Relaxed structures from a DFT study of interstitial O in amorphous Ga-Zn oxide (Ga:Zn = 1:5)

They can include metastable forms and reference structures, such as a clean host or a free molecule. Learned potentials proposed many of the starting structures, and made any amorphous part.

A periodic cell (Ga12O79Zn60), relaxed in r2SCAN:
151
Lattice="12.3414 0 0 0 12.3414 0 0 0 12.3414" pbc="T T T"
Zn 3.495 7.577 0.059
Zn 3.141 10.227 0.348
Ga 0.24 11.685 0.302
Zn 6.264 2.6 0.351
O 0.866 3.836 0.499
Zn 2.834 2.828 0.562
Zn 6.385 10.893 0.617
O 4.497 11.555 0.714
O 4.801 3.777 0.778
Zn 11.899 8.329 0.836
O 8.029 2.201 0.895
Ga 1.518 5.492 1.022
Zn 8.649 8.193 0.983
O 9.586 12.036 1.116
Zn 9.162 3.788 1.315
O 0.14 6.613 1.412
O 6.869 9.079 1.351
O 0.023 0.737 1.457
Ga 6.212 7.341 1.547
O 2.824 8.712 1.504
O 0.028 10.201 1.457
O 7.831 6.471 1.609
Ga 8.279 0.712 1.998
O 10.214 8.652 1.957
Zn 0.249 2.757 2.055
Zn 10.427 10.589 2.125
O 6.963 11.826 2.207
O 2.361 2.369 2.306
Zn 4.516 5.01 2.295
O 10.901 3.747 2.41
O 2.565 5.262 2.513
Zn 1.531 9.801 2.637
Zn 11.457 5.608 2.696
Zn 4.411 11.768 2.702
Zn 1.583 0.692 2.841
O 4.976 6.885 2.786
Zn 11.053 0.634 3.084
O 8.152 3.882 3.24
Zn 6.993 10.084 3.208
Zn 3.86 8.427 3.267
O 2.426 11.454 3.267
Zn 8.169 5.825 3.384
O 5.013 10.024 3.517
O 4.742 1.079 3.593
O 9.143 1.254 3.562
O 0.157 1.626 3.843
Zn 3.654 2.629 3.774
Ga 9.989 8.202 3.795
O 5.001 4.09 3.918
O 10.05 6.333 3.874
O 10.44 11.347 3.923
Zn 9.781 3.095 3.956
O 8.353 8.958 4.095
Zn 6.686 3.239 4.288
Ga 2.17 5.242 4.334
O 2.215 8.997 4.296
O 0.406 5.856 4.421
O 11.424 8.716 4.789
O 7.066 6.179 4.896
Zn 0.768 7.794 4.887
Zn 5.193 5.806 4.989
O 2.324 3.526 5.094
Zn 8.836 12.248 5.057
Zn 5.577 0.472 5.173
O 3.355 6.317 5.2
Zn 2.415 10.913 5.185
O 7 11.317 5.175
Zn 0.42 2.792 5.275
O 10.853 3.384 5.514
Zn 11.041 5.417 5.502
Zn 5.207 10.246 5.466
Zn 11.308 10.547 5.454
O 6.319 2.152 5.806
Zn 8.035 9.767 5.834
O 5.148 8.55 6.234
O 4.009 11.679 6.171
O 0.719 11.062 6.292
Ga 7.845 6.644 6.426
Zn 3.381 7.843 6.436
O 9.68 10.65 6.589
O 8.783 0.998 6.733
O 9.443 5.851 6.731
O 1.465 7.927 6.734
Zn 10.289 2.202 6.982
Zn 2.738 3.143 7.01
O 5.494 5.208 7.017
O 0.914 2.241 7.082
O 7.987 8.33 7.155
Zn 0.542 0.331 7.37
Ga 7.166 1.701 7.355
O 11.993 5.315 7.352
Zn 0.658 9.505 7.543
O 6.545 6.021 7.72
Zn 1.282 6.287 7.661
Zn 9.681 9.016 7.82
Zn 4.323 0.154 7.961
Zn 5.791 8.105 7.954
O 11.096 0.698 8.08
O 6.235 0.372 8.231
Zn 0.079 3.561 8.24
O 2.361 4.728 8.192
Ga 10.326 5.293 8.198
Zn 9.444 11.941 8.201
O 3.624 2.02 8.338
Zn 4.108 5.5 8.382
O 3.891 7.404 8.411
O 11.446 8.688 8.445
O 10.368 3.49 8.52
O 7.586 2.922 8.674
Zn 6.829 4.558 9.135
O 1.607 9.839 9.169
O 1.198 0.42 9.303
O 9.341 10.24 9.348
Zn 2.649 8.268 9.587
Zn 2.055 2.122 9.683
Zn 9.2 2.456 9.73
O 1.172 6.852 9.651
O 6.311 8.626 9.691
O 10.458 6.252 9.76
Ga 11.832 7.529 9.834
O 3.961 11.642 9.812
Zn 11.702 0.929 9.924
Zn 4.753 2.568 9.851
O 4.954 4.513 9.881
O 8.809 0.548 9.973
Ga 2.119 11.329 10.02
Zn 6.912 0.264 10.07
O 0.69 3.536 10.083
Zn 1.813 5.095 10.236
Zn 5.067 10.03 10.336
Zn 10.948 10.059 10.35
Zn 7.937 9.542 10.375
O 7.608 5.489 10.583
Zn 6.654 7.146 10.86
O 5.848 1.556 11.118
O 10.664 2.108 11.095
O 3.592 9.044 11.129
O 6.701 10.906 11.079
O 3.194 2.065 11.236
Ga 9.229 6.071 11.195
O 11.435 11.7 11.193
O 11.588 8.544 11.317
O 8.578 7.856 11.427
Zn 4.231 0.429 11.58
Zn 11.631 3.686 11.629
Zn 9.72 0.432 11.709
Zn 4.666 5.063 11.684
O 2.7 5.795 11.909
O 1.891 11.477 11.861
O 10.047 4.82 12.233
O 5.349 6.833 12.279

A periodic cell (Ga12O79Zn60), relaxed in HSE06:
151
Lattice="12.3414 0 0 0 12.3414 0 0 0 12.3414" pbc="T T T"
Zn 3.503 7.58 0.067
Zn 3.143 10.227 0.331
Ga 0.239 11.673 0.3
Zn 6.257 2.593 0.352
O 0.867 3.845 0.497
Zn 2.836 2.844 0.559
Zn 6.375 10.886 0.623
O 4.492 11.555 0.717
O 4.8 3.785 0.773
Zn 11.891 8.327 0.829
O 8.02 2.21 0.914
Ga 1.516 5.495 1.026
Zn 8.64 8.182 0.993
O 9.605 12.053 1.126
Zn 9.162 3.796 1.315
O 0.028 0.728 1.446
O 0.146 6.615 1.417
O 6.863 9.073 1.353
Ga 6.21 7.341 1.548
O 2.827 8.724 1.501
O 0.032 10.197 1.455
O 7.821 6.471 1.623
Ga 8.289 0.716 1.997
Zn 0.253 2.754 2.044
O 10.212 8.654 1.953
Zn 10.434 10.586 2.127
O 6.985 11.826 2.194
O 2.367 2.359 2.297
Zn 4.507 5.013 2.299
O 10.904 3.753 2.401
O 2.554 5.249 2.516
Zn 1.54 9.806 2.639
Zn 11.462 5.613 2.707
Zn 4.4 11.772 2.707
Zn 1.569 0.692 2.828
O 4.963 6.89 2.766
Zn 11.046 0.638 3.07
Zn 6.992 10.094 3.208
O 8.158 3.888 3.253
Zn 3.864 8.444 3.259
O 2.416 11.462 3.273
Zn 8.169 5.825 3.401
O 5.015 10.034 3.522
O 4.752 1.08 3.591
O 9.142 1.256 3.562
O 0.147 1.636 3.827
Zn 3.656 2.627 3.761
Ga 9.996 8.205 3.789
Zn 9.79 3.095 3.946
O 5.005 4.089 3.912
O 10.053 6.342 3.877
O 10.446 11.356 3.918
O 8.367 8.966 4.082
Zn 6.682 3.226 4.278
Ga 2.172 5.234 4.337
O 2.219 8.999 4.301
O 0.413 5.853 4.427
O 11.43 8.72 4.775
O 7.06 6.205 4.902
Zn 0.772 7.796 4.893
Zn 5.196 5.79 4.994
O 2.324 3.521 5.091
Zn 8.829 12.252 5.057
Zn 5.575 0.475 5.177
O 3.355 6.3 5.205
Zn 2.408 10.92 5.187
O 7.003 11.309 5.176
Zn 0.42 2.786 5.269
Zn 11.305 10.547 5.444
O 10.855 3.384 5.513
Zn 11.039 5.414 5.507
Zn 5.21 10.252 5.471
O 6.332 2.147 5.807
Zn 8.048 9.756 5.823
O 4.011 11.686 6.168
O 5.136 8.568 6.252
O 0.713 11.062 6.299
Ga 7.846 6.64 6.431
Zn 3.383 7.828 6.434
O 9.68 10.65 6.585
O 8.782 1.001 6.736
O 9.434 5.838 6.737
O 1.465 7.921 6.738
Zn 10.282 2.208 6.984
Zn 2.723 3.14 7.014
O 5.509 5.214 7.027
O 0.904 2.242 7.08
O 7.997 8.322 7.148
Zn 0.534 0.332 7.379
Ga 7.168 1.702 7.358
O 11.988 5.32 7.358
Zn 0.666 9.498 7.547
O 6.539 6.005 7.708
Zn 1.28 6.283 7.668
Zn 9.68 9.033 7.824
Zn 4.328 0.158 7.963
Zn 5.786 8.089 7.956
O 11.09 0.701 8.084
O 6.238 0.378 8.233
Zn 0.076 3.566 8.241
O 2.365 4.728 8.195
Ga 10.326 5.29 8.197
Zn 9.441 11.944 8.199
O 3.619 2.018 8.341
Zn 4.112 5.492 8.387
O 3.886 7.393 8.412
O 10.369 3.493 8.521
O 11.446 8.699 8.459
O 7.589 2.922 8.671
Zn 6.831 4.555 9.139
O 1.618 9.841 9.166
O 1.196 0.413 9.306
O 9.339 10.244 9.354
Zn 2.646 8.264 9.586
Zn 2.054 2.111 9.688
Zn 9.204 2.45 9.728
O 1.163 6.85 9.653
O 6.312 8.625 9.686
O 10.453 6.255 9.75
Ga 11.828 7.527 9.831
O 3.956 11.636 9.81
Zn 11.697 0.914 9.925
Zn 4.738 2.568 9.863
O 4.957 4.509 9.887
O 8.808 0.549 9.984
Ga 2.12 11.326 10.018
Zn 6.912 0.266 10.074
O 0.695 3.534 10.079
Zn 1.805 5.098 10.238
Zn 5.069 10.025 10.333
Zn 10.956 10.052 10.34
Zn 7.93 9.546 10.372
O 7.615 5.498 10.571
Zn 6.666 7.153 10.866
O 5.842 1.553 11.123
O 10.671 2.106 11.093
O 3.596 9.035 11.125
O 6.695 10.905 11.083
O 3.191 2.057 11.24
Ga 9.229 6.075 11.184
O 11.437 11.689 11.194
O 11.583 8.533 11.311
O 8.582 7.853 11.434
Zn 4.231 0.42 11.572
Zn 11.63 3.687 11.623
Zn 9.736 0.435 11.712
Zn 4.667 5.074 11.686
O 2.696 5.801 11.917
O 1.883 11.466 11.852
O 10.04 4.824 12.221
O 5.355 6.837 12.278

A periodic cell (Ga12O79Zn60, charge -1, net moment 1 μB), relaxed in r2SCAN:
151
Lattice="12.3414 0 0 0 12.3414 0 0 0 12.3414" pbc="T T T"
Zn 3.522 7.579 0.071
Zn 6.273 2.638 0.333
Zn 3.141 10.227 0.34
Ga 0.236 11.69 0.293
Zn 2.832 2.854 0.538
O 0.875 3.85 0.503
Zn 6.398 10.915 0.606
O 4.789 3.794 0.744
O 4.499 11.553 0.714
Zn 11.888 8.341 0.83
O 8.027 2.234 0.916
Ga 1.506 5.517 1.005
Zn 8.656 8.182 0.985
O 9.576 12.044 1.105
O 6.88 9.1 1.328
Zn 9.164 3.831 1.355
O 0.123 6.627 1.412
O 0.012 0.739 1.452
Ga 6.222 7.36 1.512
O 2.822 8.72 1.502
O 0.025 10.21 1.456
O 7.834 6.497 1.699
Ga 8.281 0.732 1.995
O 10.213 8.661 1.966
Zn 0.268 2.767 2.065
Zn 10.422 10.599 2.118
O 6.961 11.848 2.203
O 2.35 2.351 2.272
Zn 4.515 5.056 2.253
O 10.931 3.755 2.435
O 2.561 5.298 2.49
Zn 1.533 9.795 2.633
Zn 11.44 5.629 2.712
O 4.962 6.916 2.721
Zn 4.409 11.765 2.702
Zn 1.573 0.681 2.833
Zn 11.049 0.645 3.083
O 8.198 3.924 3.245
Zn 6.988 10.1 3.192
Zn 3.868 8.424 3.272
O 2.422 11.447 3.264
Zn 8.087 5.87 3.509
O 5.016 10.028 3.527
O 4.717 1.065 3.611
O 9.142 1.268 3.566
Zn 3.634 2.631 3.738
O 5.038 4.024 3.778
Ga 9.97 8.211 3.806
O 0.161 1.601 3.86
O 10.023 6.344 3.905
O 10.437 11.354 3.914
Zn 9.807 3.106 3.975
O 8.324 8.954 4.069
Zn 6.723 3.223 4.24
Ga 2.141 5.269 4.301
O 2.219 8.994 4.298
O 0.388 5.899 4.41
O 11.404 8.74 4.796
Zn 0.744 7.818 4.894
O 2.286 3.55 4.995
Zn 5.129 5.51 5.12
O 6.974 6.003 5.063
Zn 8.842 12.25 5.072
Zn 5.573 0.494 5.19
O 3.37 6.319 5.179
Zn 2.426 10.925 5.186
O 7.007 11.33 5.176
Zn 0.456 2.792 5.278
O 10.892 3.396 5.523
Zn 11.008 5.441 5.522
Zn 5.221 10.271 5.477
Zn 11.312 10.576 5.458
O 6.372 2.167 5.787
Zn 8.017 9.745 5.821
O 4.012 11.705 6.172
O 5.118 8.621 6.312
O 0.729 11.081 6.29
Zn 3.379 7.863 6.421
Ga 7.724 6.538 6.628
O 9.671 10.675 6.57
O 8.817 1.03 6.735
O 4.555 4.382 6.67
O 1.458 7.942 6.728
O 9.38 5.771 6.771
Zn 10.347 2.214 6.998
Zn 2.915 3.243 6.967
O 1.026 2.277 7.075
O 8.033 8.316 7.104
O 11.994 5.383 7.345
Zn 0.602 0.378 7.36
Ga 7.201 1.73 7.357
Zn 0.667 9.524 7.549
Zn 1.326 6.32 7.699
Zn 9.677 9.017 7.802
O 6.493 6.131 7.945
Zn 4.336 0.166 7.97
Zn 5.771 8.027 7.996
O 11.136 0.69 8.063
O 6.259 0.396 8.215
Zn 0.219 3.648 8.206
Ga 10.339 5.27 8.208
Zn 9.463 11.953 8.188
O 2.33 4.751 8.267
Zn 4.272 5.462 8.278
O 3.636 1.989 8.367
O 3.83 7.333 8.383
O 10.448 3.476 8.539
O 11.444 8.737 8.472
O 7.605 2.958 8.676
Zn 6.867 4.632 9.095
O 1.655 9.846 9.15
O 1.211 0.424 9.306
O 9.323 10.247 9.335
Zn 2.654 8.247 9.593
Zn 2.077 2.143 9.653
Zn 9.217 2.481 9.725
O 1.146 6.875 9.688
O 6.3 8.633 9.722
Zn 4.772 2.563 9.85
O 10.439 6.252 9.764
Ga 11.806 7.537 9.845
O 3.982 11.64 9.825
Zn 11.721 0.963 9.911
O 4.957 4.496 9.864
O 8.826 0.565 9.952
Ga 2.137 11.338 10.016
Zn 6.929 0.272 10.058
O 0.698 3.535 10.1
Zn 1.856 5.103 10.225
Zn 5.075 10.033 10.346
Zn 10.95 10.08 10.312
Zn 7.935 9.528 10.374
O 7.604 5.385 10.707
Zn 6.678 7.088 10.79
O 5.868 1.554 11.124
O 10.668 2.112 11.101
O 3.593 9.039 11.128
O 6.721 10.924 11.074
O 3.196 2.051 11.233
Ga 9.231 6.042 11.216
O 11.439 11.71 11.177
O 11.554 8.566 11.319
O 8.576 7.828 11.431
Zn 4.244 0.439 11.585
Zn 11.65 3.689 11.62
Zn 4.679 5.076 11.647
Zn 9.729 0.436 11.694
O 2.703 5.814 11.909
O 1.886 11.469 11.857
O 5.372 6.838 12.245
O 10.086 4.831 12.272

A periodic cell (Ga12O79Zn60, charge -1, net moment 1 μB), relaxed in HSE06:
151
Lattice="12.3414 0 0 0 12.3414 0 0 0 12.3414" pbc="T T T"
Zn 3.523 7.582 0.073
Zn 6.271 2.628 0.333
Zn 3.145 10.227 0.325
Ga 0.236 11.678 0.29
Zn 2.831 2.865 0.533
O 0.876 3.856 0.499
Zn 6.387 10.905 0.615
O 4.789 3.798 0.731
O 4.496 11.552 0.718
Zn 11.877 8.334 0.822
O 8.021 2.237 0.932
Ga 1.505 5.517 1.006
Zn 8.642 8.175 1
O 9.595 12.058 1.114
O 6.868 9.091 1.339
O 0.019 0.729 1.442
Zn 9.168 3.831 1.353
O 0.131 6.627 1.415
O 0.029 10.202 1.449
Ga 6.216 7.356 1.531
O 2.83 8.729 1.501
O 7.823 6.497 1.709
Ga 8.292 0.733 1.997
O 10.21 8.659 1.961
Zn 0.272 2.763 2.054
Zn 10.43 10.593 2.118
Zn 4.501 5.049 2.244
O 6.983 11.845 2.194
O 2.358 2.345 2.264
O 10.935 3.76 2.425
O 2.551 5.287 2.493
Zn 1.54 9.8 2.632
Zn 11.453 5.631 2.724
O 4.956 6.909 2.733
Zn 4.396 11.764 2.708
Zn 1.566 0.686 2.82
Zn 11.048 0.642 3.07
Zn 6.985 10.11 3.2
O 8.205 3.922 3.258
Zn 3.868 8.439 3.268
O 2.411 11.455 3.267
Zn 8.111 5.864 3.513
O 5.015 10.035 3.536
O 4.718 1.063 3.611
O 9.146 1.265 3.567
Zn 3.641 2.633 3.729
O 0.153 1.613 3.842
O 5.042 4.033 3.77
Ga 9.98 8.213 3.8
O 10.035 6.352 3.907
O 10.447 11.356 3.908
Zn 9.82 3.1 3.964
O 8.339 8.959 4.056
Zn 6.721 3.235 4.249
Ga 2.146 5.261 4.306
O 2.217 9 4.3
O 0.396 5.893 4.417
O 11.411 8.739 4.787
Zn 0.753 7.816 4.901
O 2.289 3.545 5
Zn 5.14 5.571 5.05
O 6.99 6.018 5.059
Zn 8.839 12.25 5.076
Zn 5.58 0.499 5.187
O 3.36 6.311 5.183
Zn 2.418 10.932 5.186
O 7.01 11.319 5.176
Zn 0.456 2.787 5.271
Zn 11.31 10.573 5.449
O 10.892 3.394 5.523
Zn 11.008 5.434 5.529
Zn 5.221 10.274 5.488
O 6.384 2.163 5.789
Zn 8.032 9.73 5.811
O 4.014 11.709 6.171
O 5.115 8.63 6.323
O 0.723 11.082 6.297
Zn 3.383 7.851 6.423
O 4.541 4.404 6.64
Ga 7.728 6.534 6.63
O 9.67 10.675 6.565
O 8.815 1.03 6.739
O 1.459 7.942 6.734
O 9.377 5.759 6.778
Zn 10.338 2.218 7.002
Zn 2.891 3.23 6.977
O 1.005 2.276 7.074
O 8.046 8.305 7.098
Zn 0.589 0.376 7.372
Ga 7.204 1.732 7.36
O 11.99 5.384 7.353
Zn 0.674 9.52 7.553
Zn 1.321 6.318 7.702
Zn 9.675 9.035 7.807
O 6.489 6.117 7.929
Zn 4.343 0.169 7.97
Zn 5.767 8.008 7.998
O 11.128 0.691 8.069
O 6.262 0.404 8.219
Zn 0.209 3.647 8.21
Ga 10.339 5.268 8.208
Zn 9.458 11.955 8.188
O 2.337 4.753 8.265
Zn 4.264 5.468 8.29
O 3.633 1.99 8.367
O 3.825 7.336 8.388
O 10.447 3.479 8.542
O 11.443 8.745 8.483
O 7.609 2.963 8.668
Zn 6.867 4.636 9.102
O 1.653 9.852 9.153
O 1.209 0.421 9.31
O 9.322 10.251 9.341
Zn 2.644 8.251 9.592
Zn 2.077 2.132 9.661
Zn 9.217 2.474 9.724
O 1.136 6.875 9.688
O 6.302 8.629 9.718
O 10.432 6.255 9.757
Ga 11.799 7.534 9.841
O 3.976 11.634 9.821
Zn 11.715 0.949 9.913
Zn 4.76 2.563 9.86
O 4.959 4.492 9.864
O 8.824 0.567 9.964
Ga 2.136 11.338 10.016
Zn 6.929 0.271 10.063
O 0.704 3.536 10.096
Zn 1.848 5.108 10.22
Zn 5.076 10.028 10.341
Zn 10.959 10.073 10.303
Zn 7.928 9.534 10.37
O 7.606 5.4 10.702
Zn 6.685 7.105 10.817
O 5.862 1.55 11.127
O 10.674 2.112 11.099
O 3.596 9.032 11.125
O 6.713 10.921 11.08
O 3.195 2.042 11.237
Ga 9.229 6.048 11.21
O 11.441 11.701 11.179
O 11.548 8.555 11.313
O 8.578 7.829 11.442
Zn 4.246 0.428 11.577
Zn 11.649 3.691 11.614
Zn 4.68 5.086 11.644
Zn 9.745 0.442 11.699
O 2.7 5.818 11.913
O 1.881 11.46 11.851
O 10.079 4.835 12.26
O 5.372 6.839 12.261

A periodic cell (Ga12O79Zn60, charge -1, net moment 1 μB), relaxed in HSE06:
151
Lattice="12.3414 0 0 0 12.3414 0 0 0 12.3414" pbc="T T T"
O 5.313 6.98 0.073
Zn 3.45 7.666 0.104
O 0.846 3.924 0.33
Ga 0.18 11.692 0.346
Zn 3.143 10.326 0.361
Zn 2.843 2.902 0.488
O 4.675 3.802 0.725
Zn 6.445 10.916 0.657
O 4.55 11.594 0.72
O 7.993 2.269 0.851
Zn 11.884 8.331 0.905
Ga 1.457 5.53 1.034
Zn 8.646 8.03 1.021
O 9.461 12.004 1.023
Zn 9.149 3.784 1.363
O 6.936 9.121 1.41
O 12.237 0.729 1.543
O 0.091 6.618 1.532
O 2.823 8.837 1.547
O 12.303 10.24 1.522
Ga 6.191 7.432 1.644
Zn 0.164 2.708 1.693
O 7.739 6.482 1.815
Ga 8.235 0.772 1.915
O 10.175 8.66 1.941
Zn 10.31 10.617 2.111
O 2.153 2.362 2.189
Zn 4.425 5.071 2.169
O 6.95 11.87 2.271
O 10.98 3.668 2.445
O 2.496 5.251 2.54
Zn 1.495 9.849 2.674
Zn 4.476 11.8 2.723
Zn 11.5 5.533 2.82
Zn 1.526 0.699 2.914
O 4.935 6.956 2.865
Zn 11.043 0.592 3.265
O 8.172 3.903 3.293
Zn 3.833 8.556 3.277
Zn 7.046 10.103 3.298
O 2.46 11.463 3.252
O 9.142 1.263 3.485
Zn 3.531 2.749 3.547
O 4.576 1.156 3.587
Zn 8.163 5.848 3.578
O 5.038 10.065 3.633
O 4.95 4.135 3.8
Ga 10.005 8.157 3.77
O 10.069 6.3 3.923
Zn 9.778 3.079 3.962
O 10.238 11.282 3.955
O 8.324 8.755 4.112
O 0.217 1.048 4.299
Zn 6.629 3.344 4.3
Ga 2.16 5.259 4.374
O 2.214 9.028 4.357
O 0.409 5.864 4.515
Zn 5.157 5.957 4.67
O 11.453 8.77 4.663
Zn 0.731 7.807 4.906
Zn 8.664 12.269 4.948
O 2.27 3.493 4.967
O 6.979 5.899 5.115
O 3.381 6.391 5.142
Zn 0.44 2.685 5.195
Zn 2.314 10.963 5.174
O 7.123 11.08 5.206
Zn 5.005 0.87 5.367
O 10.912 3.321 5.474
Zn 11.241 10.545 5.458
Zn 11.003 5.371 5.619
Zn 5.286 10.475 5.558
O 6.253 2.222 5.841
Zn 8.163 9.56 5.867
O 3.942 11.792 6.217
Zn 3.298 7.937 6.319
O 0.672 11.002 6.324
O 5.083 8.725 6.401
O 8.764 0.952 6.653
Ga 7.697 6.328 6.727
O 1.417 7.958 6.743
O 9.74 10.399 6.745
O 9.395 5.715 6.768
Zn 10.305 2.126 6.936
Zn 2.735 3.151 6.935
O 0.938 2.259 7.077
O 7.91 8.142 7.24
Zn 0.546 0.345 7.295
Ga 7.171 1.655 7.335
O 11.915 5.386 7.428
O 2.67 4.94 7.585
Zn 1.281 6.248 7.594
Zn 0.574 9.476 7.61
O 6.271 5.885 7.905
O 11.085 0.594 8.021
Zn 9.647 8.819 7.984
Zn 4.336 0.185 8.104
Zn 5.996 8.028 8.055
O 6.27 0.281 8.171
Zn 0.066 3.615 8.167
Zn 4.346 5.595 8.172
O 3.995 7.627 8.239
Zn 9.462 11.81 8.186
O 3.655 2.05 8.291
Ga 10.223 5.269 8.377
O 10.43 3.406 8.452
O 11.457 8.517 8.593
O 7.572 2.87 8.655
O 1.573 9.879 9.2
O 1.213 0.399 9.261
Zn 7.08 4.607 9.251
O 8.714 5.668 9.42
Zn 2.726 8.375 9.531
O 9.359 10.101 9.475
Zn 2.055 2.105 9.618
Zn 9.251 2.398 9.639
O 1.486 6.846 9.555
O 8.832 0.499 9.909
Zn 11.715 0.846 9.857
Zn 4.612 2.754 9.895
O 0.899 3.656 9.907
O 4.107 4.653 9.92
Ga 12.125 7.402 9.935
O 6.33 8.46 9.895
O 3.967 11.619 9.861
Zn 6.914 0.317 10.043
O 11.136 5.867 10.102
Ga 2.118 11.352 10.07
Zn 2.171 5.096 10.22
Zn 7.905 9.462 10.447
Zn 11.04 9.934 10.374
Zn 5.116 9.987 10.431
O 5.845 1.69 10.984
O 10.769 2.102 11.005
Zn 6.745 6.878 11.03
Ga 9.482 5.982 11.065
O 3.564 9.103 11.138
O 6.718 10.93 11.092
O 3.142 1.972 11.218
O 6.689 4.848 11.158
O 11.434 11.647 11.193
Zn 11.667 3.842 11.332
O 11.802 8.489 11.361
O 8.598 7.591 11.477
Zn 9.76 0.435 11.649
Zn 4.348 0.497 11.591
Zn 4.731 5.18 11.675
O 1.829 11.503 11.902
O 2.646 5.961 12.043
O 9.97 4.709 12.237
Zn 6.456 3.065 12.283

A periodic cell (Ga12O79Zn60, charge -1, net moment 1 μB), relaxed in HSE06:
151
Lattice="12.3414 0 0 0 12.3414 0 0 0 12.3414" pbc="T T T"
O 5.302 6.983 0.061
Zn 3.434 7.66 0.084
Zn 6.238 2.674 0.296
Ga 0.194 11.711 0.349
O 0.851 3.904 0.375
Zn 3.129 10.304 0.365
Zn 2.79 2.854 0.536
Zn 6.417 10.91 0.634
O 4.531 11.586 0.702
O 4.706 3.762 0.795
O 7.973 2.23 0.912
Zn 11.87 8.329 0.893
Ga 1.476 5.524 1.029
Zn 8.635 8.044 0.974
O 9.54 12.029 1.041
Zn 9.115 3.803 1.377
O 6.928 9.108 1.365
O 0.098 6.61 1.493
O 2.78 8.804 1.527
O 12.301 10.239 1.499
O 12.283 0.744 1.559
Ga 6.179 7.428 1.634
Zn 0.176 2.723 1.77
O 7.734 6.478 1.769
O 10.155 8.653 1.943
Ga 8.298 0.738 1.961
Zn 10.334 10.604 2.107
O 6.995 11.852 2.228
O 2.198 2.393 2.284
Zn 4.43 5.035 2.269
O 10.98 3.7 2.45
O 2.504 5.283 2.549
Zn 1.472 9.84 2.67
Zn 4.395 11.786 2.69
Zn 11.506 5.569 2.826
O 4.937 6.945 2.875
Zn 1.541 0.72 2.957
Zn 7.023 10.117 3.235
O 2.431 11.457 3.247
Zn 11.074 0.586 3.266
O 8.194 3.903 3.27
Zn 3.814 8.543 3.257
O 9.184 1.262 3.521
Zn 8.186 5.847 3.519
O 5.031 10.063 3.497
O 4.66 1.095 3.595
Zn 3.611 2.668 3.702
Ga 9.976 8.201 3.791
O 4.958 4.137 3.882
O 10.061 6.34 3.919
O 10.276 11.277 3.947
Zn 9.8 3.09 3.967
O 8.307 8.87 4.115
O 0.219 1.084 4.321
O 2.194 9.021 4.317
Zn 6.67 3.43 4.382
Ga 2.167 5.244 4.384
O 0.412 5.861 4.512
Zn 5.17 6.047 4.738
O 11.439 8.753 4.708
Zn 0.752 7.81 4.923
O 2.293 3.494 5.034
Zn 8.746 12.255 4.999
O 7.02 5.865 5.06
Zn 5.522 0.528 5.171
Zn 0.45 2.706 5.24
Zn 2.36 10.95 5.186
O 6.999 11.28 5.186
O 3.369 6.302 5.261
O 10.918 3.345 5.49
Zn 5.201 10.273 5.464
Zn 11.258 10.543 5.469
Zn 11.011 5.396 5.633
O 6.346 2.176 5.81
Zn 8.042 9.669 5.861
O 5.194 8.544 6.16
O 4.001 11.7 6.162
O 0.687 11 6.331
Zn 3.389 7.903 6.431
O 8.794 0.955 6.696
Ga 7.712 6.417 6.651
O 1.467 7.955 6.748
O 9.676 10.485 6.677
O 9.401 5.759 6.776
Zn 10.328 2.142 6.951
Zn 2.752 3.157 6.987
O 0.944 2.268 7.115
O 7.939 8.203 7.185
Zn 0.557 0.347 7.301
Ga 7.184 1.648 7.347
O 11.928 5.389 7.443
Zn 1.291 6.273 7.633
Zn 0.611 9.466 7.609
O 6.259 5.911 7.768
O 2.609 4.869 7.884
Zn 5.884 8.089 7.925
Zn 9.659 8.874 7.905
Zn 4.34 0.165 7.98
O 11.105 0.609 8.035
O 6.271 0.286 8.188
Zn 0.069 3.627 8.207
Zn 4.34 5.659 8.23
Zn 9.466 11.853 8.187
O 3.677 2.032 8.323
Ga 10.217 5.281 8.381
O 3.964 7.559 8.355
O 10.417 3.417 8.464
O 11.445 8.533 8.555
O 7.525 2.844 8.703
Zn 7.071 4.64 9.011
O 1.218 0.399 9.268
O 1.513 9.841 9.262
O 8.688 5.61 9.432
O 9.383 10.149 9.423
Zn 2.074 2.096 9.634
O 1.424 6.843 9.614
Zn 2.72 8.341 9.561
Zn 9.238 2.43 9.669
O 6.321 8.577 9.751
O 3.941 11.621 9.808
O 8.83 0.526 9.934
Zn 11.727 0.88 9.866
Zn 4.685 2.685 9.898
Ga 12.077 7.43 9.928
O 0.884 3.626 9.96
O 4.278 4.606 9.963
Zn 6.917 0.311 10.05
Zn 2.188 5.075 10.109
O 11.091 5.893 10.095
Ga 2.099 11.333 10.06
Zn 11.053 9.975 10.344
Zn 7.9 9.536 10.357
Zn 5.086 10.021 10.36
O 6.465 5.056 10.854
Zn 6.627 7.053 10.905
O 10.763 2.117 11.024
O 5.829 1.617 11.065
Ga 9.453 6.01 11.056
O 6.706 10.935 11.079
O 3.151 1.998 11.248
O 3.575 9.118 11.151
O 11.453 11.671 11.192
Zn 11.662 3.836 11.376
O 8.524 7.598 11.429
O 11.696 8.494 11.357
Zn 4.261 0.434 11.544
Zn 9.772 0.439 11.651
Zn 4.66 5.17 11.786
O 1.845 11.524 11.902
O 2.693 5.899 12.023
O 9.904 4.708 12.223
